Relaxed structures: R-3m NaN3(01-12) on P42/mnm MgF2(110)

3 cells of NaN3(01-12) on 3 of MgF2(110), with [20-2-1] along [1-10]; the film is strained by +4.8% and −3.8% in the plane and +0.7% along its normal. The learned potential PET-MAD placed the film on the substrate, for up to three pairs of terminations. DFT then relaxed up to 6 Å on each side of the interface, with the rest of the substrate held and the rest of the film rigid, and the same atoms of each slab alone.

The interface (72 F, 36 Mg, 63 N and 21 Na atoms), relaxed in r2SCAN+rVV10:
192
Lattice="0 6.4861 0 -9.08 0 0 0 0 51.84" pbc="T T F"
F -6.056 0.006 6.749
F -3.029 0.006 6.749
F -0.003 0.006 6.749
Mg -7.568 0.001 7.9
Mg -4.542 0.001 7.9
Mg -1.515 0.001 7.9
F -7.565 2.018 7.948
F -4.538 2.018 7.948
F -1.512 2.018 7.948
F -7.565 4.469 7.936
F -4.538 4.469 7.936
F -1.511 4.469 7.936
Mg -9.078 3.244 8.155
Mg -6.052 3.244 8.155
Mg -3.025 3.244 8.155
F -6.055 6.482 9.306
F -3.029 6.482 9.306
F -0.002 6.482 9.306
F -6.053 3.248 10.062
F -3.027 3.248 10.062
F 0 3.248 10.062
Mg -6.053 0 11.279
Mg -3.026 0 11.279
Mg 0 0 11.279
F -7.566 1.288 11.312
F -4.54 1.288 11.312
F -1.513 1.288 11.312
F -7.566 5.201 11.317
F -4.539 5.201 11.317
F -1.513 5.201 11.317
Mg -7.567 3.245 11.359
Mg -4.54 3.245 11.359
Mg -1.513 3.245 11.359
F -6.053 3.243 12.61
F -3.027 3.243 12.61
F 0 3.243 12.61
F -6.053 0 13.293
F -3.027 0 13.293
F 0 0 13.293
Mg -7.567 0 14.573
Mg -4.54 0 14.573
Mg -1.513 0 14.573
F -7.567 1.963 14.573
F -4.54 1.963 14.573
F -1.513 1.963 14.573
Mg -6.053 3.243 14.573
Mg -3.027 3.243 14.573
Mg 0 3.243 14.573
F -7.567 4.523 14.573
F -4.54 4.523 14.573
F -1.513 4.523 14.573
F -6.053 0 15.853
F -3.027 0 15.853
F 0 0 15.853
F -6.053 3.243 16.536
F -3.027 3.243 16.536
F 0 3.243 16.536
Mg -6.053 0 17.816
Mg -3.027 0 17.816
Mg 0 0 17.816
F -7.567 1.28 17.816
F -4.54 1.28 17.816
F -1.513 1.28 17.816
Mg -7.567 3.243 17.816
Mg -4.54 3.243 17.816
Mg -1.513 3.243 17.816
F -7.567 5.206 17.816
F -4.54 5.206 17.816
F -1.513 5.206 17.816
F -6.053 3.243 19.096
F -3.027 3.243 19.096
F 0 3.243 19.096
F -6.053 0 19.779
F -3.027 0 19.779
F 0 0 19.779
Mg -7.564 0 21.067
Mg -4.539 0.005 21.073
Mg -1.517 0.003 21.078
F -7.56 1.961 21.064
F -4.543 1.964 21.055
F -1.511 1.962 21.055
Mg -9.078 3.244 21.06
Mg -6.052 3.246 21.061
Mg -3.025 3.241 21.059
F -7.562 4.526 21.061
F -4.537 4.528 21.072
F -1.515 4.527 21.07
F -9.073 0.006 22.36
F -6.05 0.002 22.372
F -3.039 0.026 22.378
F -9.067 3.236 23.012
F -6.043 3.241 23.029
F -3.03 3.216 23.017
F -1.485 1.289 24.338
Mg -7.553 3.226 24.322
Mg -4.526 3.246 24.311
Mg -1.507 3.257 24.315
F -7.551 5.19 24.292
F -1.56 5.227 24.29
Mg -0.01 6.44 24.33
Mg -3.019 0.066 24.378
F -7.57 1.248 24.421
F -4.576 1.283 24.357
F -4.515 5.23 24.419
Mg -6.059 6.465 24.351
F -9.068 3.265 25.541
F -6.017 3.23 25.607
F -3.012 3.357 25.573
N -0.114 6.194 26.496
N -3.109 0.353 26.609
N -6.122 6.312 26.588
N -9.021 0.634 27.195
Na -3.879 4.571 27.204
N -3.458 1.237 27.294
N -6.452 5.46 27.32
Na -6.343 2.113 27.502
Na -0.085 3.942 27.544
N -8.832 1.543 27.905
N -3.823 2.108 27.994
N -6.756 4.61 28.075
N -3.567 5.487 29.566
N -6.465 1.273 29.866
N -0.672 3.676 29.896
N -2.975 6.34 30.117
Na -3.015 3.102 30.232
Na -8.989 1.265 30.299
Na -5.996 5.417 30.33
N -5.936 2.178 30.39
N -0.029 4.526 30.39
N -2.388 0.709 30.67
N -5.403 3.097 30.89
N -8.452 5.375 30.86
N -8.517 1.586 32.679
N -2.464 3.748 32.679
N -5.491 5.91 32.679
N -5.072 0.401 33.185
Na -2.044 1.482 33.184
N -8.098 2.563 33.185
Na -5.071 3.644 33.184
N -2.045 4.725 33.185
Na -8.098 5.806 33.184
N -4.654 1.378 33.691
N -7.68 3.54 33.691
N -1.627 5.702 33.691
N -1.586 1.76 35.551
N -4.612 3.922 35.551
N -7.639 6.084 35.551
N -7.22 0.575 36.057
Na -4.193 1.656 36.056
N -1.167 2.737 36.057
Na -7.219 3.818 36.056
N -4.194 4.899 36.057
Na -1.166 5.98 36.056
N -6.802 1.552 36.563
N -0.749 3.714 36.563
N -3.775 5.876 36.563
N -3.734 1.933 38.424
N -6.761 4.095 38.424
N -0.707 6.257 38.424
N -0.289 0.748 38.929
Na -6.341 1.829 38.929
N -3.315 2.911 38.929
Na -0.288 3.991 38.929
N -6.342 5.072 38.929
Na -3.314 6.153 38.929
N -8.95 1.725 39.435
N -2.897 3.887 39.435
N -5.924 6.049 39.435
N -2.932 0.263 41.27
N -5.958 2.425 41.27
N -8.985 4.587 41.27
Na -5.399 0.082 41.816
N -2.369 1.157 41.777
Na -8.425 2.244 41.816
N -5.396 3.32 41.777
Na -2.372 4.406 41.816
N -8.422 5.481 41.777
N -1.807 2.051 42.283
N -4.834 4.213 42.283
N -7.86 6.375 42.283
N -5.03 0.596 44.243
N -8.056 2.758 44.243
N -2.003 4.92 44.243
Na -7.476 0.402 44.63
Na -1.423 2.564 44.63
Na -4.449 4.726 44.63
N -4.423 1.516 44.664
N -7.45 3.678 44.664
N -1.396 5.84 44.664
N -0.8 0.261 45.088
N -3.826 2.423 45.088
N -6.853 4.585 45.088

The strained slab of R-3m NaN3(01-12) alone (63 N and 21 Na atoms), relaxed in r2SCAN+rVV10:
84
Lattice="0 6.4861 0 -9.08 0 0 0 0 32" pbc="T T F"
N -4.562 0.92 6.963
N -7.588 3.082 6.963
N -1.535 5.244 6.963
Na -6.959 0.778 7.431
N -3.958 1.823 7.392
Na -0.905 2.94 7.431
N -6.985 3.985 7.392
Na -3.932 5.102 7.431
N -0.932 6.147 7.392
N -0.319 0.577 7.815
N -3.346 2.739 7.815
N -6.373 4.901 7.815
N -6.578 1.285 9.767
N -0.525 3.447 9.767
N -3.551 5.609 9.767
Na -9.033 1.091 10.247
Na -2.979 3.253 10.247
Na -6.006 5.415 10.247
N -2.982 0.013 10.275
N -6.009 2.175 10.275
N -9.036 4.337 10.275
N -2.414 0.905 10.784
N -5.44 3.067 10.784
N -8.467 5.229 10.784
N -8.507 1.601 12.621
N -2.453 3.763 12.621
N -5.48 5.925 12.621
N -5.061 0.416 13.127
Na -2.034 1.497 13.126
N -8.088 2.579 13.127
Na -5.06 3.659 13.126
N -2.034 4.74 13.127
Na -8.087 5.821 13.126
N -4.643 1.393 13.632
N -7.67 3.555 13.632
N -1.616 5.717 13.632
N -1.575 1.775 15.493
N -4.602 3.937 15.493
N -7.628 6.099 15.493
N -7.21 0.59 15.999
Na -4.182 1.671 15.998
N -1.156 2.752 15.999
Na -7.209 3.833 15.998
N -4.183 4.914 15.999
Na -1.155 5.995 15.998
N -6.791 1.567 16.505
N -0.738 3.729 16.505
N -3.765 5.891 16.505
N -3.723 1.949 18.366
N -6.75 4.111 18.366
N -0.697 6.273 18.366
N -0.278 0.764 18.871
Na -6.33 1.845 18.87
N -3.305 2.926 18.871
Na -0.277 4.007 18.87
N -6.331 5.088 18.871
Na -3.304 6.169 18.87
N -8.94 1.741 19.377
N -2.886 3.903 19.377
N -5.913 6.065 19.377
N -2.921 0.279 21.212
N -5.948 2.441 21.212
N -8.975 4.603 21.212
N -2.358 1.173 21.719
N -5.385 3.335 21.719
N -8.412 5.497 21.719
Na -5.388 0.098 21.758
Na -8.415 2.26 21.758
Na -2.361 4.422 21.758
N -1.796 2.066 22.225
N -4.823 4.228 22.225
N -7.849 6.39 22.225
N -5.019 0.611 24.184
N -8.046 2.773 24.184
N -1.992 4.935 24.184
Na -7.465 0.418 24.572
N -4.412 1.531 24.606
Na -1.412 2.58 24.572
N -7.439 3.693 24.606
Na -4.439 4.742 24.572
N -1.386 5.855 24.606
N -0.789 0.277 25.03
N -3.816 2.439 25.03
N -6.842 4.601 25.03
